Relaxed surfaces of TiAl2Ga2 (I4/mmm)

Miller indices refer to the conventional cell with roughly a = 3.9 Å, c = 21.4 Å. A slab's termination, or an adsorbate's site, needn't be the most stable one. Unless it was free, the lattice is the bulk crystal's, which may come from another functional.

A (001) slab (4 Al, 4 Ga and 2 Ti atoms), relaxed in r2SCAN:
10
Lattice="3.8847 0 0 0 3.8847 0 0 0 22.8937" pbc="T T F"
Ga 1.942 0 7.302
Ga 0 1.942 7.302
Ti 0 0 9.306
Al 1.942 1.942 9.424
Al 1.942 0 11.447
Al 0 1.942 11.447
Al 0 0 13.47
Ti 1.942 1.942 13.587
Ga 1.942 0 15.592
Ga 0 1.942 15.592

A (001) slab with F added as an adsorbate (16 Al, 1 F, 16 Ga and 8 Ti atoms), relaxed in r2SCAN with the first 24 atoms held:
41
Lattice="7.7693 0 0 0 7.7693 0 0 0 22.8937" pbc="T T F"
Ga 1.942 0 6.052
Ga 5.827 0 6.052
Ga 0 1.942 6.052
Ga 3.885 1.942 6.052
Ga 1.942 3.885 6.052
Ga 5.827 3.885 6.052
Ga 0 5.827 6.052
Ga 3.885 5.827 6.052
Ti 0 0 8.056
Ti 3.885 0 8.056
Ti 0 3.885 8.056
Ti 3.885 3.885 8.056
Al 1.942 1.942 8.174
Al 5.827 1.942 8.174
Al 1.942 5.827 8.174
Al 5.827 5.827 8.174
Al 1.942 0 10.197
Al 5.827 0 10.197
Al 0 1.942 10.197
Al 3.885 1.942 10.197
Al 1.942 3.885 10.197
Al 5.827 3.885 10.197
Al 0 5.827 10.197
Al 3.885 5.827 10.197
Al 7.763 0 12.11
Al 3.885 3.891 12.11
Al 7.763 3.891 12.22
Al 3.882 0.003 12.281
Ti 1.932 1.953 12.336
Ti 5.816 1.934 12.39
Ti 1.951 5.838 12.39
Ti 5.837 5.817 12.365
Ga 3.907 5.625 14.236
Ga 6.029 7.747 14.236
Ga 1.791 0.015 14.312
Ga 0.008 1.964 14.319
Ga 3.87 2.093 14.312
Ga 1.921 3.876 14.319
Ga 5.887 3.873 14.39
Ga 0.011 5.767 14.39
F 3.148 0.736 15.604

A (001) slab with F added as an adsorbate (16 Al, 1 F, 16 Ga and 8 Ti atoms), relaxed in r2SCAN with the first 24 atoms held:
41
Lattice="7.7693 0 0 0 7.7693 0 0 0 22.8937" pbc="T T F"
Ga 1.942 0 6.052
Ga 5.827 0 6.052
Ga 0 1.942 6.052
Ga 3.885 1.942 6.052
Ga 1.942 3.885 6.052
Ga 5.827 3.885 6.052
Ga 0 5.827 6.052
Ga 3.885 5.827 6.052
Ti 0 0 8.056
Ti 3.885 0 8.056
Ti 0 3.885 8.056
Ti 3.885 3.885 8.056
Al 1.942 1.942 8.174
Al 5.827 1.942 8.174
Al 1.942 5.827 8.174
Al 5.827 5.827 8.174
Al 1.942 0 10.197
Al 5.827 0 10.197
Al 0 1.942 10.197
Al 3.885 1.942 10.197
Al 1.942 3.885 10.197
Al 5.827 3.885 10.197
Al 0 5.827 10.197
Al 3.885 5.827 10.197
Al 3.891 3.885 12.202
Al 7.763 3.885 12.202
Al 3.925 0 12.265
Al 7.729 0 12.264
Ti 5.827 1.954 12.263
Ti 5.827 5.815 12.263
Ti 1.942 1.922 12.424
Ti 1.942 5.848 12.424
Ga 3.97 1.982 14.301
Ga 7.683 1.982 14.3
Ga 1.943 3.885 14.312
Ga 5.827 3.885 14.314
Ga 3.97 5.787 14.301
Ga 7.683 5.787 14.3
Ga 1.94 0 14.424
Ga 5.826 0 14.459
F 1.943 0 16.203

A (001) slab with F added as an adsorbate (16 Al, 1 F, 16 Ga and 8 Ti atoms), relaxed in r2SCAN with the first 24 atoms held:
41
Lattice="7.7693 0 0 0 7.7693 0 0 0 22.8937" pbc="T T F"
Ga 1.942 0 6.052
Ga 5.827 0 6.052
Ga 0 1.942 6.052
Ga 3.885 1.942 6.052
Ga 1.942 3.885 6.052
Ga 5.827 3.885 6.052
Ga 0 5.827 6.052
Ga 3.885 5.827 6.052
Ti 0 0 8.056
Ti 3.885 0 8.056
Ti 0 3.885 8.056
Ti 3.885 3.885 8.056
Al 1.942 1.942 8.174
Al 5.827 1.942 8.174
Al 1.942 5.827 8.174
Al 5.827 5.827 8.174
Al 1.942 0 10.197
Al 5.827 0 10.197
Al 0 1.942 10.197
Al 3.885 1.942 10.197
Al 1.942 3.885 10.197
Al 5.827 3.885 10.197
Al 0 5.827 10.197
Al 3.885 5.827 10.197
Al 0 3.886 12.116
Al 3.885 7.763 12.083
Al 3.885 3.891 12.218
Al 0 0.01 12.289
Ti 1.948 1.945 12.374
Ti 5.821 1.945 12.374
Ti 1.936 5.825 12.367
Ti 5.833 5.825 12.367
Ga 0 5.633 14.242
Ga 2.162 7.755 14.233
Ga 5.608 7.755 14.233
Ga 3.885 1.978 14.345
Ga 0 2.086 14.335
Ga 1.967 3.882 14.35
Ga 5.803 3.882 14.35
Ga 3.885 5.731 14.378
F 0 0.886 15.74
